Relaxed structures from a DFT study of these cases:
- N on Si's site with added H near the interface of HfO2/SiO2 on Si0.75Ge0.25(001) strained to Si
- N on Si's site near the interface of HfO2/SiO2 on Si0.75Ge0.25(001) strained to Si

They can include metastable forms and reference structures, such as a clean host or a free molecule. Learned potentials proposed many of the starting structures, and made any amorphous part.

A periodic cell (Ge22H5Hf33NO130Si99, charge -1, net moment 1 μB), relaxed in r2SCAN:
290
Lattice="10.8885 0 0 0 10.8885 0 1.0626 -0.3853 38.1647" pbc="T T T"
O 2.818 2.794 0.063
O 8.29 8.16 0.113
Si 4.03 3.884 0.231
Si 9.46 9.291 0.211
Si 1.578 1.771 0.338
Si 1.982 7.08 0.311
Si 4.047 9.412 0.293
Si 7.188 7.004 0.41
Si 7.491 1.825 0.504
Si 9.126 3.595 0.494
Si 0.223 8.16 1.512
Ge 2.807 0.082 1.554
Si 5.654 2.794 1.606
Ge 5.57 8.205 1.638
Si 8.5 0.071 1.651
Ge 8.283 5.413 1.742
Si 3.054 5.528 1.651
Ge 0.05 2.777 1.773
Si 4.273 1.409 2.942
Ge 1.538 4.234 3.011
Si 9.782 6.817 2.976
Si 1.494 9.552 2.984
Ge 6.999 9.637 2.986
Si 6.886 4.112 3.138
Si 4.315 6.833 3.123
Si 9.75 1.318 3.19
Si 5.596 0.084 4.378
Si 8.311 2.734 4.43
Ge 2.909 2.759 4.376
Si 0.172 5.531 4.444
Si 2.892 8.234 4.377
Ge 8.379 8.185 4.373
Si 0.24 -0.016 4.495
Si 5.631 5.502 4.528
Si 1.56 1.405 5.839
Si 6.961 1.389 5.783
Si 4.238 4.133 5.798
Si 9.687 4.122 5.779
Si 1.536 6.888 5.753
Si 4.261 9.603 5.765
Si 9.712 9.555 5.8
Si 7.005 6.866 5.852
Ge 8.337 0.025 7.192
Si 2.96 0.087 7.197
Ge 5.59 2.743 7.164
Si 11.014 2.747 7.167
Ge 2.875 5.518 7.152
Si 8.369 5.485 7.195
Ge 11.045 8.177 7.181
Si 5.643 8.288 7.164
Si 1.464 4.14 8.498
Si 4.277 6.918 8.485
Ge 1.536 9.613 8.549
Si 4.297 1.405 8.637
Si 9.673 1.413 8.613
Ge 6.969 4.125 8.587
Si 9.683 6.832 8.602
Si 6.964 9.607 8.651
Si 2.863 2.836 9.827
Si 11.031 0.041 9.948
Si 11.043 5.462 9.936
Si 5.588 5.58 9.851
Ge 2.939 8.226 9.953
Si 8.328 8.198 9.972
Si 5.732 0.167 10.088
Ge 8.201 2.648 10.101
Si 1.605 1.406 11.162
Si 4.137 4.311 11.151
Si 9.677 4.082 11.26
Si 6.965 6.793 11.297
Si 1.503 6.851 11.288
Si 4.394 9.579 11.278
Si 9.667 9.573 11.365
Si 6.854 1.468 11.843
H 5.004 3.439 11.971
Ge 11.067 2.658 12.532
Ge 3.128 0.213 12.552
Ge 8.211 5.294 12.69
Si 2.901 5.601 12.669
Ge 5.679 8.175 12.741
Si 11.072 8.2 12.67
Si 8.353 -0.049 12.893
N 6.092 2.25 13.369
Si 1.74 9.591 13.827
Ge 1.6 4.047 13.869
Si 9.716 6.74 14.004
Si 9.865 1.288 14.093
Si 4.666 1.429 14.097
Si 6.874 3.697 14.149
Si 4.245 6.869 14.167
Ge 7.049 9.42 14.395
Si 2.853 2.536 15.149
Si 10.922 5.16 15.208
Si 0.712 0.191 15.254
Si 8.752 2.886 15.349
Si 5.795 5.543 15.36
Si 3.306 8.745 15.351
Si 5.102 10.388 15.439
O 1.881 1.292 15.598
Si 8.223 7.64 15.575
O 7.13 6.428 15.728
O 9.806 4.078 15.811
H 0.763 5.817 16.316
O 3.117 3.311 16.559
O 8.274 2.103 16.715
O 11.303 10.34 16.703
O 5.118 5.34 16.847
O 2.492 8.624 16.817
H 5.346 -0.143 16.87
O 8.817 7.9 17.103
Si 1.299 9.357 17.656
O 6.55 3.533 18.019
Si 2.645 3.323 18.097
Si 7.918 2.679 18.175
O 1.124 3.924 18.246
Si 5.354 4.598 18.25
O 10.099 5.863 18.199
Si 9.78 7.443 18.329
O 11.171 8.266 18.294
O 2.707 1.826 18.689
O 9.28 3.423 18.697
O 3.887 4.127 18.804
Si 10.564 4.439 18.825
O 1.972 10.19 18.882
O 7.459 1.5 19.163
O 5.969 5.533 19.432
Si 2.095 0.712 19.669
O 9.025 7.704 19.781
O 0.603 1.258 20.051
O 6.692 10.048 20.147
Si 7.562 0.519 20.422
O 10.789 4.682 20.402
O 9.16 0.227 20.59
Si 6.401 5.158 20.947
O 2.962 0.559 21.026
Si 10.42 1.006 21.207
O 7.848 4.509 21.237
Si 9.215 7.957 21.372
Hf 6.015 8.772 21.465
O 5.301 4.13 21.595
O 6.391 6.631 21.655
O 7.119 1.17 21.825
O 3.268 5.732 21.823
O 10.376 8.925 21.75
Hf 9.736 4.434 21.979
O 4.16 8.207 22.04
O 10.046 2.383 22.06
O 9.342 6.549 22.232
O 7.872 8.533 22.204
O 2.865 3.118 22.325
Si 3.905 4.339 22.348
O 1.563 7.669 22.309
O 11.072 0.254 22.491
Si 3.028 7.16 22.527
O 5.415 10.246 22.736
Hf 3.161 1.012 22.937
O 11.302 4.787 23.309
Hf 0.706 9.209 23.28
O 2.6 9.931 23.443
Hf 7.594 6.605 23.477
Hf 6.596 0.819 23.701
O 4.92 1.929 23.735
O 1.604 1.791 23.892
O 3.854 4.572 24.009
O 6.479 4.983 23.98
Hf 10.449 1.516 24.109
O 8.869 4.839 24.11
O 8.423 1.959 24.174
O 3.357 7.182 24.204
O 5.891 7.588 24.19
Hf 1.858 3.803 24.332
Hf 4.45 9.169 24.281
O 11.471 7.805 24.818
Hf 10.437 6.009 24.888
O 8.733 7.426 24.939
O 10.644 10.579 24.89
Hf 5.049 5.901 25.142
O 6.225 10.12 25.059
O 3.724 0.314 25.215
Hf 7.513 3.583 25.171
O 11.009 3.045 25.416
O 1.386 5.457 25.626
O 6.589 1.648 25.707
Hf 4.546 2.176 25.868
O 2.723 2.991 26.063
O 5.596 3.99 26.092
Hf 2.163 7.294 26.17
O 3.721 8.749 26.186
O 6.702 6.257 26.483
O 3.767 6.001 26.666
O 8.606 9.751 26.679
O 9.796 5.978 26.764
Hf 6.819 -0.262 26.922
Hf 8.303 7.568 26.935
Hf 10.526 10.4 26.947
O 1.46 0.755 27.008
O 1.286 9.1 27.025
O 8.002 3.741 27.064
Hf 3.027 10.454 27.058
O 9.929 1.432 27.196
Hf 0.944 2.694 27.316
O 4.699 0.874 27.51
O 6.5 8.797 27.72
Hf 6.514 4.899 28.049
O 1.949 6.885 28.228
O 9.979 7.929 28.172
O 7.27 1.117 28.354
O 10.395 3.897 28.358
Hf 8.881 2.479 28.537
O 2.243 3.773 28.479
O 4.905 3.664 28.621
Hf 3.386 5.451 28.654
O 8.028 6.157 28.702
Hf 9.96 5.839 28.907
O 5.228 6.375 29.007
O 2.774 9.704 29.025
O 10.622 10.316 29.032
Hf 0.838 8.495 29.136
Hf 5.598 1.867 29.36
O 0.923 1.85 29.504
Hf 5.764 8.314 29.548
O 7.301 3.455 29.559
O 5.411 10.474 29.819
O 3.727 1.495 30.049
O 11.069 6.922 30.269
O 9.28 1.868 30.431
Hf 2.353 2.955 30.361
O 2.9 5.099 30.539
O 7.381 8.193 30.525
Hf 10.898 0.474 30.744
Hf 3.606 10.351 30.678
O 9.536 4.656 30.887
O 4.4 8.459 31.046
O 0.917 9.347 31.045
O 5.845 2.497 31.393
Hf 7.926 3.233 31.553
O 1.944 0.844 31.755
O 1.048 3.674 31.81
Si 10.57 4.492 32.11
Si 7.707 8.39 32.096
O 3.495 3.366 32.228
O 7.066 4.919 32.221
Hf 11.161 7.858 32.306
O 9.876 0.082 32.434
O 2.387 7.2 32.416
O 9.168 7.825 32.355
O 7.461 9.937 32.471
Hf 2.508 5.171 32.622
Si 4.828 2.59 32.672
O 7.799 1.69 32.775
O 11.229 5.801 32.777
O 6.493 7.578 32.907
O 3.205 9.826 32.855
O 4.258 1.102 33.031
Si 8.403 0.234 33.082
Si 2.743 0.465 33.147
O 4.716 5.931 33.092
Hf 4.047 7.939 33.122
O 9.739 3.58 33.205
Si 6.366 5.924 33.242
O 5.434 3.311 34.001
O 11.182 8.72 34.087
O 1.914 0.774 34.459
O 2.433 5.186 34.58
O 8.251 0.059 34.704
O 7.175 5.827 34.653
Si 9.963 3.429 34.874
O 3.405 7.595 34.971
O 11.493 2.88 35.193
O 8.768 2.502 35.4
O 9.624 4.911 35.407
O 9.244 7.465 35.384
O 3.473 2.536 35.464
Si 5.1 2.794 35.535
Si 10.741 8.137 35.524
Si 1.941 1.958 35.584
Si 8.475 6.057 35.618
Si 2.425 6.437 35.608
Si 7.791 1.234 35.72
O 6.178 1.559 35.661
O 11.803 6.967 35.862
O 5.428 3.795 36.778
O 10.804 9.209 36.769
O 1.84 1.274 37.044
O 2.826 5.872 37.076
O 7.859 5.987 37.113
O 8.119 0.777 37.219
H 5.758 9.6 37.246
H 10.687 3.638 37.336
O 3.997 7.928 37.97

A periodic cell (Ge22H5Hf33NO130Si99, charge -1, net moment 1 μB), relaxed in r2SCAN:
290
Lattice="10.8885 0 0 0 10.8885 0 1.0626 -0.3853 38.1647" pbc="T T T"
O 2.848 2.815 0.056
O 8.317 8.18 0.104
Si 4.055 3.912 0.22
Si 9.483 9.316 0.199
Si 1.607 1.792 0.335
Si 2.009 7.108 0.3
Si 4.076 9.433 0.278
Si 7.214 7.026 0.405
Si 7.52 1.859 0.49
Si 9.16 3.624 0.48
Ge 2.843 0.104 1.545
Si 0.255 8.194 1.5
Si 8.53 0.106 1.634
Si 5.694 2.839 1.6
Si 3.083 5.56 1.641
Ge 5.597 8.231 1.63
Ge 8.317 5.439 1.733
Ge 0.08 2.806 1.764
Si 4.321 1.436 2.923
Ge 1.569 4.265 2.996
Si 9.817 6.844 2.957
Si 1.529 9.578 2.979
Ge 7.027 9.677 2.961
Si 6.919 4.157 3.143
Si 4.343 6.863 3.12
Si 9.78 1.347 3.181
Ge 2.964 2.796 4.338
Ge 8.414 8.226 4.33
Si 5.626 0.106 4.37
Si 8.346 2.766 4.425
Si 0.21 5.564 4.429
Si 2.922 8.261 4.384
Si 0.278 0.016 4.487
Si 5.663 5.549 4.537
Si 1.641 1.432 5.795
Si 6.991 1.414 5.769
Si 4.267 4.16 5.79
Si 9.73 4.155 5.764
Si 1.572 6.903 5.759
Si 7.046 6.949 5.833
Si 4.295 9.632 5.778
Si 9.751 9.562 5.775
Si 0.244 2.799 7.107
Si 8.409 5.561 7.138
Ge 8.365 0.028 7.153
Si 2.997 0.116 7.207
Ge 5.608 2.756 7.151
Ge 2.91 5.538 7.167
Ge 11.077 8.197 7.181
Si 5.671 8.331 7.205
Si 9.829 1.382 8.45
Si 1.53 4.15 8.54
Ge 6.966 4.236 8.482
Si 4.33 6.905 8.518
Si 9.707 6.857 8.603
Ge 1.577 9.619 8.556
Si 4.307 1.452 8.663
Si 7.003 9.674 8.685
Ge 8.479 2.832 9.685
Si 2.956 2.909 9.92
Si 5.546 5.501 9.919
Si 11.085 5.498 9.94
Si 11.058 0.046 9.95
Ge 2.977 8.228 9.962
Si 8.332 8.204 9.981
Si 5.738 0.236 10.138
Si 1.63 1.423 11.15
Si 9.707 4.101 11.235
Si 1.563 6.841 11.308
Si 6.949 6.78 11.278
Si 4.404 9.596 11.307
Si 4.41 4.071 11.377
Si 9.659 9.579 11.372
H 7.524 2.537 11.54
Si 6.729 1.402 12.107
Ge 11.044 2.626 12.522
Ge 3.075 0.179 12.583
Si 2.978 5.496 12.605
Ge 8.166 5.253 12.662
Si 11.066 8.174 12.659
Ge 5.66 8.14 12.755
Si 8.319 -0.117 12.97
N 5.967 2.166 13.536
Ge 1.58 4.04 13.846
Si 1.695 9.565 13.856
Si 9.683 6.712 13.976
Si 9.825 1.269 14.098
Si 4.54 1.35 14.204
Si 6.792 3.671 14.152
Si 4.204 6.82 14.159
Ge 7.003 9.359 14.444
Si 2.76 2.519 15.187
Si 10.888 5.138 15.184
Si 0.651 0.167 15.278
Si 8.697 2.873 15.334
Si 5.755 5.518 15.371
Si 3.254 8.682 15.365
Si 5.046 10.308 15.504
Si 8.195 7.586 15.576
O 1.776 1.296 15.664
O 7.119 6.36 15.736
O 9.76 4.063 15.783
H 0.713 5.79 16.306
O 3.062 3.32 16.576
O 8.233 2.098 16.712
O 11.243 10.291 16.715
O 2.431 8.565 16.83
O 5.078 5.33 16.862
H 5.291 10.636 16.941
O 8.791 7.862 17.102
Si 1.254 9.321 17.666
O 6.514 3.521 18.038
Si 2.611 3.313 18.117
Si 7.884 2.665 18.174
O 10.063 5.837 18.208
O 1.089 3.903 18.271
Si 5.319 4.588 18.262
Si 9.742 7.416 18.338
O 11.129 8.243 18.331
O 2.685 1.811 18.698
O 9.248 3.4 18.707
O 3.855 4.113 18.824
Si 10.529 4.419 18.836
O 1.943 10.171 18.875
O 7.43 1.48 19.158
O 5.938 5.526 19.441
Si 2.067 0.69 19.665
O 8.98 7.678 19.789
O 0.575 1.237 20.05
O 6.667 10.033 20.151
Si 7.535 0.506 20.42
O 10.756 4.67 20.413
O 9.132 0.214 20.596
O 2.931 0.536 21.025
Si 6.377 5.147 20.952
Si 10.394 0.991 21.207
O 7.823 4.497 21.243
Si 9.188 7.941 21.375
Hf 5.994 8.757 21.467
O 5.281 4.116 21.6
O 6.369 6.618 21.664
O 10.354 8.908 21.746
O 7.09 1.161 21.823
O 3.247 5.72 21.825
Hf 9.708 4.418 21.987
O 4.14 8.196 22.049
O 10.025 2.368 22.064
O 9.32 6.536 22.242
O 7.849 8.521 22.212
O 2.843 3.105 22.325
Si 3.884 4.326 22.349
O 1.542 7.656 22.311
O 11.047 0.238 22.492
Si 3.006 7.146 22.53
O 5.39 10.236 22.737
Hf 3.138 0.996 22.931
O 11.28 4.774 23.312
Hf 0.683 9.195 23.277
O 2.577 9.919 23.447
Hf 7.573 6.594 23.483
Hf 6.572 0.808 23.698
O 4.895 1.917 23.735
O 1.585 1.777 23.891
O 3.833 4.56 24.009
O 6.46 4.969 23.982
Hf 10.429 1.503 24.11
O 8.849 4.828 24.118
O 8.403 1.948 24.174
O 3.336 7.168 24.206
O 5.87 7.576 24.196
Hf 1.836 3.79 24.33
Hf 4.43 9.155 24.28
O 11.452 7.795 24.819
Hf 10.42 6 24.888
O 8.716 7.419 24.941
O 10.624 10.567 24.892
Hf 5.03 5.888 25.142
O 6.209 10.109 25.056
O 3.707 0.302 25.216
Hf 7.495 3.572 25.172
O 10.993 3.032 25.417
O 1.368 5.446 25.626
O 6.57 1.637 25.706
Hf 4.53 2.165 25.868
O 2.707 2.978 26.06
O 5.577 3.977 26.094
Hf 2.145 7.284 26.168
O 3.704 8.738 26.185
O 6.687 6.246 26.483
O 3.75 5.991 26.666
O 8.59 9.744 26.68
O 9.78 5.971 26.765
Hf 6.806 -0.269 26.918
Hf 8.288 7.559 26.935
Hf 10.511 10.39 26.948
O 1.445 0.745 27.007
O 1.272 9.092 27.024
O 7.987 3.732 27.064
Hf 3.011 10.443 27.056
O 9.915 1.422 27.197
Hf 0.932 2.685 27.317
O 4.679 0.867 27.508
O 6.48 8.793 27.715
Hf 6.502 4.892 28.051
O 1.935 6.877 28.227
O 9.966 7.925 28.169
O 7.256 1.111 28.351
O 10.383 3.89 28.355
Hf 8.869 2.472 28.535
O 2.233 3.768 28.477
O 4.896 3.654 28.623
Hf 3.373 5.447 28.654
O 8.016 6.152 28.703
Hf 9.95 5.833 28.906
O 5.217 6.369 29.007
O 2.764 9.697 29.021
O 10.611 10.31 29.033
Hf 0.827 8.49 29.134
Hf 5.588 1.86 29.364
O 0.918 1.845 29.503
Hf 5.755 8.309 29.548
O 7.294 3.451 29.559
O 5.4 10.469 29.819
O 3.718 1.489 30.051
O 11.059 6.919 30.266
O 9.273 1.863 30.429
Hf 2.347 2.952 30.361
O 2.891 5.095 30.538
O 7.376 8.198 30.521
Hf 10.892 0.47 30.743
Hf 3.593 10.345 30.677
O 9.533 4.653 30.883
O 4.39 8.454 31.041
O 0.917 9.344 31.042
O 5.841 2.493 31.391
Hf 7.921 3.232 31.552
O 1.939 0.842 31.757
O 1.043 3.67 31.81
Si 10.567 4.491 32.106
Si 7.705 8.392 32.092
O 3.492 3.365 32.227
O 7.064 4.92 32.219
Hf 11.16 7.855 32.303
O 9.872 0.081 32.435
O 2.385 7.197 32.414
O 9.166 7.827 32.35
O 7.458 9.937 32.473
Hf 2.504 5.169 32.624
Si 4.825 2.589 32.67
O 7.795 1.69 32.774
O 11.227 5.799 32.773
O 6.49 7.578 32.901
O 3.203 9.826 32.852
O 4.257 1.103 33.033
Si 8.4 0.235 33.084
Si 2.742 0.465 33.148
O 4.716 5.931 33.093
Hf 4.046 7.938 33.118
O 9.736 3.581 33.201
Si 6.367 5.925 33.242
O 5.439 3.315 33.994
O 11.188 8.724 34.078
O 1.92 0.777 34.463
O 2.431 5.193 34.581
O 8.249 0.065 34.706
O 7.181 5.834 34.65
Si 9.967 3.436 34.87
O 3.404 7.603 34.965
O 11.497 2.884 35.188
O 8.77 2.51 35.395
O 9.63 4.92 35.398
O 9.25 7.476 35.375
O 3.478 2.551 35.457
Si 5.106 2.807 35.53
Si 10.747 8.148 35.517
Si 1.948 1.967 35.582
Si 8.483 6.067 35.612
Si 2.427 6.446 35.606
Si 7.793 1.243 35.718
O 6.18 1.569 35.66
O 11.805 6.976 35.862
O 5.443 3.816 36.763
O 10.816 9.229 36.753
O 1.859 1.29 37.045
O 2.839 5.89 37.074
O 7.875 6.003 37.111
O 8.125 0.796 37.219
H 5.789 9.621 37.233
H 10.717 3.675 37.323
O 4.026 7.95 37.948

A periodic cell (Ge22H5Hf33NO130Si99), relaxed in r2SCAN:
290
Lattice="10.8885 0 0 0 10.8885 0 1.0626 -0.3853 38.1647" pbc="T T T"
O 2.889 2.802 0.085
O 8.356 8.173 0.13
Si 4.093 3.903 0.221
Si 9.519 9.311 0.199
Si 1.64 1.786 0.336
Si 2.045 7.102 0.297
Si 4.118 9.432 0.284
Si 7.249 7.019 0.405
Si 7.547 1.846 0.493
Si 9.193 3.615 0.487
Si 0.294 8.188 1.504
Ge 2.882 0.102 1.552
Si 8.565 0.097 1.637
Si 5.729 2.829 1.619
Si 3.122 5.55 1.639
Ge 5.639 8.226 1.634
Ge 8.359 5.436 1.736
Ge 0.117 2.801 1.77
Si 4.35 1.426 2.949
Ge 1.611 4.256 3.001
Si 9.861 6.838 2.969
Si 1.573 9.569 2.979
Ge 7.07 9.661 2.973
Si 6.977 4.146 3.147
Si 4.388 6.85 3.113
Si 9.817 1.339 3.178
Si 5.675 0.094 4.384
Ge 2.988 2.788 4.368
Si 8.411 2.767 4.438
Si 0.262 5.557 4.439
Si 2.969 8.245 4.375
Ge 8.457 8.213 4.354
Si 0.311 0.008 4.476
Si 5.713 5.534 4.524
Si 1.64 1.418 5.814
Si 7.045 1.421 5.763
Si 9.808 4.147 5.796
Si 4.323 4.162 5.788
Si 1.626 6.901 5.764
Si 7.099 6.899 5.843
Si 4.341 9.598 5.774
Si 9.799 9.57 5.782
Ge 5.67 2.766 7.144
Si 3.003 0.074 7.169
Ge 8.435 0.068 7.153
Si 0.296 2.796 7.193
Ge 2.983 5.544 7.171
Si 8.474 5.531 7.171
Ge 0.235 8.192 7.174
Si 5.725 8.283 7.194
Ge 7.061 4.173 8.528
Si 4.338 1.408 8.565
Si 9.829 1.419 8.555
Si 1.655 4.168 8.585
Si 9.784 6.85 8.608
Si 4.373 6.904 8.559
Ge 1.612 9.6 8.564
Si 7.082 9.637 8.6
Si 3.058 2.814 9.939
Ge 8.438 2.767 9.942
Si 0.28 5.494 9.949
Si 5.715 5.555 9.925
Si 8.413 8.24 9.946
Si 5.718 0.129 9.971
Si 11.122 0.051 9.961
Ge 3.018 8.24 9.995
Si 1.677 1.423 11.197
Si 9.755 4.195 11.286
Si 1.639 6.819 11.343
Si 7.087 6.854 11.304
Si 4.433 9.636 11.332
Si 6.947 1.568 11.421
Si 4.524 4.1 11.358
Si 9.7 9.619 11.362
H 6.785 3.868 11.927
N 6.065 3.179 12.207
Ge 11.069 2.661 12.508
Ge 3.187 0.275 12.642
Si 3.032 5.457 12.74
Ge 5.698 8.175 12.732
Si 11.164 8.254 12.69
Si 8.243 0.022 12.836
Ge 8.321 5.425 12.759
Ge 1.553 4.019 13.912
Si 1.75 9.687 13.869
Si 9.772 1.307 14.021
Si 9.782 6.866 14.017
Si 6.262 3.331 14.157
Si 4.243 6.9 14.177
Si 4.527 1.476 14.399
Ge 6.988 9.45 14.397
Si 8.48 2.853 15.16
Si 10.763 5.116 15.161
Si 0.549 0.19 15.289
Si 2.644 2.49 15.306
Si 5.755 5.535 15.333
Si 3.251 8.756 15.395
O 9.477 4.119 15.54
O 7.13 6.387 15.635
Si 8.193 7.642 15.564
Si 5.072 10.369 15.559
O 1.54 1.386 15.804
H 0.543 5.572 16.39
O 8.07 2.162 16.593
O 3 3.362 16.624
O 11.125 10.217 16.656
O 5.123 5.335 16.837
O 2.393 8.596 16.822
H 5.393 10.614 16.996
O 8.723 7.896 17.11
Si 1.184 9.33 17.651
Si 7.828 2.659 18.113
O 6.435 3.488 18.079
Si 2.562 3.375 18.172
O 9.973 5.853 18.207
O 1.037 3.95 18.292
Si 5.295 4.618 18.269
Si 9.679 7.435 18.35
O 11.088 8.234 18.32
O 9.209 3.397 18.59
O 2.657 1.877 18.754
O 3.811 4.208 18.827
Si 10.456 4.435 18.832
O 1.867 10.239 18.809
O 7.46 1.425 19.071
O 5.939 5.558 19.427
Si 2.011 0.723 19.669
O 8.931 7.713 19.793
O 11.407 1.26 20.046
O 6.635 10.037 20.131
Si 7.502 0.513 20.391
O 10.663 4.662 20.405
O 9.092 0.215 20.619
Si 6.36 5.163 20.946
O 2.872 0.518 21.019
Si 10.354 0.999 21.22
O 7.796 4.492 21.226
Si 9.155 7.96 21.385
Hf 5.97 8.767 21.462
O 5.253 4.135 21.576
O 6.358 6.631 21.661
O 10.334 8.913 21.742
O 7.027 1.199 21.77
O 3.218 5.727 21.819
Hf 9.662 4.42 22.014
O 4.12 8.199 22.041
O 9.995 2.377 22.072
O 9.28 6.547 22.235
O 7.822 8.547 22.222
O 2.825 3.109 22.307
Si 3.86 4.334 22.338
O 1.522 7.667 22.306
O 11.021 0.246 22.494
Si 2.985 7.154 22.528
O 5.364 10.249 22.722
Hf 3.112 1 22.923
O 11.259 4.786 23.308
Hf 0.664 9.202 23.278
O 2.557 9.925 23.444
Hf 7.549 6.613 23.495
Hf 6.55 0.828 23.666
O 4.869 1.924 23.722
O 1.565 1.786 23.884
O 3.814 4.564 23.999
O 6.44 4.978 23.974
Hf 10.41 1.508 24.12
O 8.829 4.839 24.118
O 8.381 1.955 24.156
O 3.319 7.175 24.202
O 5.849 7.587 24.2
Hf 1.817 3.801 24.325
Hf 4.412 9.168 24.278
O 11.438 7.801 24.818
Hf 10.405 6.008 24.891
O 8.706 7.429 24.943
O 10.614 10.572 24.895
O 6.197 10.127 25.035
Hf 5.009 5.891 25.139
O 3.689 0.307 25.21
Hf 7.471 3.578 25.171
O 10.977 3.042 25.416
O 1.355 5.453 25.623
O 6.55 1.648 25.686
Hf 4.511 2.17 25.859
O 2.69 2.987 26.053
O 5.557 3.983 26.089
Hf 2.132 7.291 26.166
O 3.692 8.746 26.181
O 6.678 6.247 26.477
O 3.735 5.998 26.666
O 8.58 9.75 26.674
O 9.769 5.976 26.767
Hf 6.796 -0.262 26.899
Hf 8.277 7.566 26.937
Hf 10.5 10.395 26.95
O 1.435 0.752 27.01
O 1.261 9.098 27.024
O 7.972 3.735 27.06
Hf 3 10.45 27.056
O 9.906 1.429 27.19
Hf 0.924 2.694 27.315
O 4.667 0.875 27.502
O 6.472 8.801 27.707
Hf 6.492 4.9 28.052
O 1.922 6.881 28.227
O 9.956 7.931 28.171
O 7.244 1.118 28.335
O 10.371 3.895 28.355
Hf 8.858 2.475 28.53
O 2.226 3.774 28.477
O 4.889 3.661 28.628
Hf 3.365 5.456 28.654
O 8.007 6.157 28.706
Hf 9.941 5.839 28.905
O 5.209 6.379 29.003
O 2.758 9.698 29.019
O 10.605 10.316 29.035
Hf 0.82 8.495 29.132
Hf 5.582 1.863 29.358
O 0.915 1.852 29.509
Hf 5.758 8.319 29.546
O 7.289 3.455 29.559
O 5.393 10.471 29.813
O 3.716 1.491 30.055
O 11.051 6.926 30.27
O 9.263 1.861 30.426
Hf 2.349 2.957 30.36
O 2.888 5.102 30.541
O 7.378 8.21 30.523
Hf 10.89 0.476 30.743
Hf 3.587 10.345 30.673
O 9.535 4.649 30.893
O 4.394 8.457 31.043
O 0.922 9.349 31.041
O 5.848 2.487 31.393
Hf 7.922 3.231 31.548
O 1.941 0.845 31.765
O 1.052 3.673 31.817
Si 10.573 4.491 32.113
Si 7.709 8.402 32.093
O 3.504 3.373 32.227
O 7.074 4.919 32.231
Hf 11.163 7.858 32.297
O 9.879 0.087 32.44
O 2.392 7.2 32.419
O 9.17 7.84 32.359
O 7.46 9.947 32.48
Hf 2.511 5.173 32.622
Si 4.833 2.591 32.671
O 7.805 1.701 32.793
O 11.232 5.803 32.777
O 6.499 7.583 32.906
O 3.211 9.829 32.856
O 4.261 1.111 33.048
Si 8.407 0.242 33.087
O 4.727 5.935 33.102
Hf 4.055 7.942 33.113
Si 2.748 0.468 33.151
O 9.756 3.579 33.217
Si 6.378 5.931 33.246
O 5.449 3.314 33.998
O 11.209 8.718 34.084
O 1.935 0.779 34.475
O 2.439 5.193 34.586
O 8.268 0.065 34.713
O 7.197 5.841 34.658
Si 9.986 3.436 34.877
O 3.42 7.609 34.972
O 11.515 2.885 35.214
O 8.795 2.51 35.421
O 9.648 4.918 35.416
O 9.271 7.477 35.396
O 3.498 2.553 35.484
Si 5.126 2.804 35.53
Si 10.771 8.144 35.52
Si 1.968 1.968 35.589
Si 8.502 6.067 35.613
Si 2.447 6.449 35.604
Si 7.814 1.243 35.721
O 6.201 1.569 35.674
O 11.828 6.978 35.89
O 5.471 3.809 36.773
O 10.841 9.23 36.761
O 1.886 1.288 37.059
O 2.871 5.891 37.075
O 7.898 6.002 37.121
O 8.141 0.791 37.229
H 5.832 9.621 37.242
H 10.756 3.671 37.337
O 4.067 7.948 37.97
